Relaxed structures from a DFT study of interstitial H at the antiphase boundary on (110) in InP (F-43m)

They can include metastable forms and reference structures, such as a clean host or a free molecule. Learned potentials proposed many of the starting structures, and made any amorphous part.

A guest at one site (HIn96P96, charge +1), relaxed in r2SCAN:
193
Lattice="0 11.8138 0 -12.5304 0 0 0 0 33.4291" pbc="T T T"
In -10.442 3.3 0.959
In -6.262 3.296 1.049
In -2.092 3.296 1.049
P -8.352 4.774 0.98
P -4.177 4.773 0.985
P -0.002 4.774 0.98
In -6.256 9.207 1.041
In -2.098 9.207 1.041
P -8.351 10.673 0.98
P -4.177 10.687 0.977
P -0.003 10.673 0.98
In -10.442 9.203 1.053
P -10.442 1.763 3.041
In -8.324 6.303 3.019
In -0.029 6.303 3.019
In -8.311 0.324 3.057
In -4.177 0.321 3.067
In -0.042 0.324 3.057
In -4.177 6.246 3.06
P -6.252 1.817 3.153
P -2.101 1.817 3.153
P -10.442 7.735 3.163
P -6.243 7.752 3.156
P -2.11 7.752 3.156
In -10.441 3.608 4.707
P -8.3 4.827 5.12
P -4.176 4.783 5.148
P -0.052 4.827 5.12
In -6.244 3.29 5.245
In -2.108 3.29 5.245
P -12.527 10.691 5.153
P -8.356 10.691 5.153
P -4.176 10.678 5.158
In -10.441 9.217 5.266
In -6.266 9.208 5.276
In -2.086 9.208 5.276
H -10.442 2.691 6.75
In -4.176 0.181 7.344
In -4.175 6.088 7.343
In -8.253 0.135 7.363
In -0.099 0.135 7.364
P -6.248 1.746 7.357
P -2.103 1.746 7.357
In -12.503 6.082 7.361
In -8.378 6.082 7.361
P -10.441 7.643 7.357
P -6.275 7.616 7.358
P -2.076 7.616 7.358
P -10.441 1.564 7.645
P -6.257 2.697 9.362
P -2.093 2.697 9.362
In -8.342 4.227 9.405
In -4.175 4.245 9.384
In -0.008 4.227 9.404
P -10.441 8.603 9.358
P -6.257 8.586 9.356
P -2.094 8.585 9.356
In -8.34 10.117 9.41
In -4.175 10.136 9.377
In -0.011 10.117 9.41
P -10.44 2.689 9.529
In -6.259 1.115 11.457
In -2.091 1.115 11.457
In -10.44 7.029 11.46
In -6.256 7.025 11.46
In -2.094 7.024 11.46
In -10.44 1.079 11.566
P -8.35 5.567 11.567
P -4.175 5.554 11.565
P 0 5.567 11.566
P -8.341 11.454 11.577
P -4.175 11.459 11.554
P -0.009 11.454 11.576
P -6.263 2.613 13.539
P -2.087 2.613 13.539
P -10.44 8.522 13.544
P -6.258 8.518 13.545
P -2.092 8.518 13.544
P -10.44 2.623 13.59
In -8.346 4.09 13.648
In -4.175 4.084 13.646
In -0.004 4.09 13.647
In -4.175 9.996 13.644
In -8.345 9.984 13.657
In -0.004 9.984 13.657
In -6.264 1.138 15.641
In -2.086 1.138 15.641
In -10.44 7.043 15.643
In -6.26 7.043 15.644
In -2.09 7.043 15.644
In -10.44 1.135 15.674
P -8.35 5.573 15.714
P -4.175 5.567 15.713
P 0 5.573 15.714
P -8.351 11.477 15.718
P -4.175 11.481 15.71
P 0.001 11.477 15.718
P -10.441 2.624 17.741
P -6.264 2.62 17.722
P -2.087 2.62 17.722
P -10.441 8.527 17.723
P -6.262 8.527 17.723
P -2.089 8.527 17.723
In -8.35 4.094 17.807
In -4.175 4.091 17.806
In 0 4.094 17.807
In -8.351 9.997 17.809
In -4.175 10.001 17.804
In 0 9.997 17.809
In -10.441 1.135 19.808
In -6.265 1.137 19.798
In -2.087 1.137 19.798
In -10.441 7.044 19.799
In -6.263 7.045 19.799
In -2.089 7.045 19.799
P -8.352 5.575 19.894
P -4.176 5.572 19.894
P 0 5.575 19.894
P -8.352 11.479 19.896
P -4.176 11.481 19.892
P 0.001 11.479 19.896
P -10.442 2.616 21.871
P -6.265 2.614 21.868
P -2.088 2.614 21.868
P -10.442 8.521 21.868
P -6.263 8.521 21.868
P -2.089 8.521 21.868
In -8.353 4.078 21.985
In -4.176 4.077 21.985
In 0 4.078 21.985
In -8.352 9.983 21.986
In -4.176 9.986 21.984
In 0 9.983 21.986
In -10.442 1.285 24.043
In -6.266 1.287 24.044
In -2.088 1.287 24.044
In -10.442 7.194 24.044
In -6.264 7.193 24.044
In -2.09 7.193 24.044
P -8.353 5.661 24.064
P -4.177 5.658 24.065
P -0.001 5.661 24.064
P -8.353 11.565 24.066
P -4.177 11.568 24.065
P 0 11.565 24.066
In -10.442 3.148 26.061
In -6.266 3.145 26.07
In -2.088 3.145 26.07
P -8.354 4.681 26.054
P -4.177 4.679 26.055
P 0 4.682 26.054
In -10.442 9.052 26.07
In -6.264 9.052 26.069
In -2.09 9.052 26.069
P -8.353 10.585 26.055
P -4.177 10.589 26.054
P -0.001 10.585 26.055
In -8.352 0.354 28.129
In -4.177 0.357 28.129
In -0.002 0.354 28.129
In -8.353 6.267 28.126
In -4.177 6.262 28.129
In -0.002 6.267 28.126
P -10.442 1.815 28.236
P -6.263 7.727 28.25
P -2.091 7.727 28.25
P -6.266 1.819 28.251
P -2.089 1.819 28.251
P -10.442 7.727 28.252
P -8.353 4.771 30.223
P -4.177 4.768 30.227
P -0.001 4.771 30.223
P -8.353 10.672 30.226
P -4.177 10.678 30.228
P -0.002 10.672 30.226
In -10.443 3.303 30.288
In -6.267 3.298 30.315
In -2.088 3.298 30.315
In -10.443 9.202 30.32
In -6.263 9.202 30.316
In -2.092 9.202 30.316
In -8.345 0.336 32.31
In -4.177 0.348 32.31
In -0.009 0.336 32.31
P -10.442 1.799 32.35
In -4.177 6.246 32.313
In -8.353 6.251 32.308
In -0.002 6.251 32.308
P -6.266 1.818 32.398
P -2.088 1.818 32.398
P -10.442 7.722 32.402
P -6.263 7.72 32.397
P -2.091 7.72 32.397

A guest at one site (HIn96P96, charge +1, net moment 0.6 μB), relaxed in r2SCAN:
193
Lattice="0 11.8138 0 -12.5304 0 0 0 0 33.4291" pbc="T T T"
In -10.442 3.263 0.992
P -8.351 4.734 0.983
P -4.176 4.715 0.98
P -0.002 4.734 0.983
P -8.349 10.634 0.976
P -4.176 10.648 0.994
P -0.004 10.634 0.976
In -6.27 3.252 1.067
In -2.083 3.252 1.067
In -10.442 9.168 1.062
In -6.259 9.167 1.06
In -2.094 9.167 1.06
In -8.347 0.302 3.052
In -4.177 0.308 3.078
In -0.007 0.302 3.052
P -10.442 1.769 3.05
In -8.347 6.226 3.057
In -4.177 6.192 3.053
In -0.006 6.226 3.057
P -6.249 7.678 3.144
P -2.104 7.678 3.144
P -6.265 1.784 3.17
P -2.088 1.784 3.17
P -10.442 7.688 3.153
In -10.442 3.314 5.083
P -8.351 4.767 5.14
P -0.003 4.767 5.14
P -8.326 10.604 5.103
P -0.028 10.604 5.103
P -4.177 4.755 5.156
In -10.442 9.181 5.247
In -6.243 9.155 5.244
In -2.111 9.155 5.244
P -4.177 10.655 5.162
In -6.268 3.291 5.258
In -2.085 3.291 5.258
P -10.442 1.522 6.882
In -8.327 0.14 7.26
In -0.027 0.14 7.26
In -4.177 0.197 7.333
In -12.515 6.072 7.339
In -8.369 6.072 7.339
In -4.177 6.088 7.336
P -6.272 1.728 7.356
P -2.081 1.728 7.356
P -10.442 7.628 7.359
P -6.273 7.616 7.364
P -2.081 7.615 7.364
H -10.443 2.215 8.352
P -6.272 2.705 9.347
P -2.082 2.705 9.347
P -10.442 8.618 9.344
P -6.273 8.631 9.339
P -2.081 8.631 9.339
In -4.177 4.236 9.37
In -8.327 4.293 9.443
In -0.027 4.293 9.443
In -12.515 10.175 9.364
In -8.369 10.175 9.364
In -4.177 10.158 9.367
P -10.442 2.911 9.822
In -6.268 1.142 11.445
In -2.085 1.142 11.445
P -4.177 5.592 11.541
In -10.442 7.065 11.456
In -6.243 7.091 11.459
In -2.111 7.091 11.459
P -4.177 11.491 11.547
In -10.442 1.119 11.621
P -8.326 5.643 11.6
P -0.028 5.643 11.6
P -8.351 11.48 11.563
P -0.003 11.48 11.563
P -6.265 2.649 13.533
P -2.088 2.649 13.533
In -4.177 4.125 13.625
P -10.442 8.559 13.55
P -6.249 8.568 13.559
P -2.105 8.568 13.559
In -8.348 10.02 13.646
In -0.006 10.02 13.646
In -4.177 10.054 13.65
P -10.442 2.665 13.653
In -8.347 4.131 13.651
In -0.007 4.131 13.651
In -6.27 1.181 15.636
In -2.084 1.181 15.636
In -10.442 7.079 15.641
In -6.259 7.08 15.643
In -2.095 7.08 15.643
In -10.442 1.17 15.711
P -8.349 5.613 15.727
P -4.177 5.599 15.709
P -0.004 5.613 15.727
P -8.352 11.513 15.72
P -4.177 11.532 15.723
P -0.002 11.512 15.72
P -6.267 2.655 17.73
P -2.086 2.655 17.73
P -10.442 8.561 17.731
P -6.26 8.56 17.733
P -2.093 8.56 17.733
P -10.442 2.663 17.777
In -8.351 4.132 17.811
In -4.177 4.124 17.798
In -0.002 4.132 17.811
In -8.35 10.03 17.802
In -4.177 10.039 17.801
In -0.003 10.03 17.802
In -10.442 1.161 19.825
In -6.266 1.166 19.797
In -2.087 1.166 19.797
In -10.442 7.076 19.8
In -6.261 7.074 19.8
In -2.091 7.074 19.8
P -8.352 5.608 19.907
P -4.176 5.599 19.898
P -0.001 5.608 19.907
P -8.352 11.506 19.902
P -4.176 11.512 19.901
P -0.001 11.506 19.902
P -10.442 2.638 21.896
P -6.266 2.633 21.88
P -2.087 2.633 21.88
P -10.442 8.543 21.883
P -6.262 8.541 21.883
P -2.091 8.541 21.883
In -8.352 4.101 21.984
In -4.176 4.097 21.979
In -0.001 4.101 21.984
In -8.351 10.004 21.982
In -4.176 10.008 21.982
In -0.002 10.004 21.982
In -6.265 1.294 24.047
In -2.087 1.294 24.047
In -10.441 7.2 24.047
In -6.262 7.2 24.048
In -2.091 7.2 24.048
In -10.441 1.289 24.053
P -8.352 5.669 24.078
P -4.176 5.664 24.076
P -0.001 5.669 24.078
P -8.352 11.572 24.078
P -4.176 11.575 24.078
P 0 11.572 24.078
In -10.441 3.144 26.08
In -6.265 3.14 26.085
In -2.087 3.14 26.085
P -8.352 4.675 26.054
P -4.176 4.672 26.055
P 0 4.675 26.054
In -10.441 9.047 26.085
In -6.262 9.048 26.084
In -2.091 9.048 26.084
P -8.352 10.578 26.054
P -4.176 10.584 26.056
P -0.001 10.578 26.054
In -8.351 0.333 28.148
In -0.001 0.333 28.148
In -4.176 0.337 28.153
P -10.441 1.796 28.236
In -8.351 6.244 28.15
In -4.176 6.239 28.151
In -0.002 6.244 28.15
P -10.441 7.705 28.249
P -6.262 7.706 28.249
P -2.09 7.706 28.249
P -6.265 1.8 28.252
P -2.087 1.8 28.252
P -8.352 4.741 30.23
P -4.176 4.736 30.231
P -0.001 4.741 30.23
P -8.352 10.639 30.225
P -4.176 10.648 30.234
P -0.001 10.639 30.225
In -10.441 3.273 30.307
In -6.266 3.267 30.335
In -2.087 3.267 30.335
In -10.441 9.171 30.333
In -6.261 9.173 30.332
In -2.091 9.173 30.332
In -8.351 0.301 32.321
In -4.176 0.309 32.334
In -0.002 0.301 32.321
In -8.349 6.217 32.33
In -4.176 6.208 32.331
In -0.003 6.217 32.33
P -10.442 1.77 32.355
P -6.267 1.778 32.402
P -2.086 1.778 32.402
P -10.442 7.686 32.401
P -6.26 7.687 32.399
P -2.093 7.687 32.399
